Relaxed surfaces of AgAlP2S6 (P-31c)

Miller indices refer to the conventional cell with roughly a = 6.0 Å, c = 12.7 Å. A slab's termination, or an adsorbate's site, needn't be the most stable one. Unless it was free, the lattice is the bulk crystal's, which may come from another functional.

A (0001) slab (2 Ag, 2 Al, 4 P and 12 S atoms), relaxed in r2SCAN+rVV10:
20
Lattice="6.0196 0 0 -3.0098 5.2131 0 0 0 24.1038" pbc="T T F"
S 1.846 0.149 7.188
S 4.968 1.525 7.188
S 2.215 3.54 7.188
P 3.01 1.738 7.709
Al 0 0 8.805
Ag 0 3.475 8.808
P 3.01 1.738 9.905
S 4.17 0.146 10.425
S 1.051 1.529 10.425
S 3.808 3.539 10.425
S -0.799 1.674 13.679
S 1.959 3.684 13.679
S -1.16 5.067 13.679
P 0 3.475 14.199
Al 0 0 15.299
Ag 3.01 1.738 15.296
P 0 3.475 16.394
S 0.794 1.673 16.916
S -1.958 3.688 16.916
S 1.163 5.064 16.916
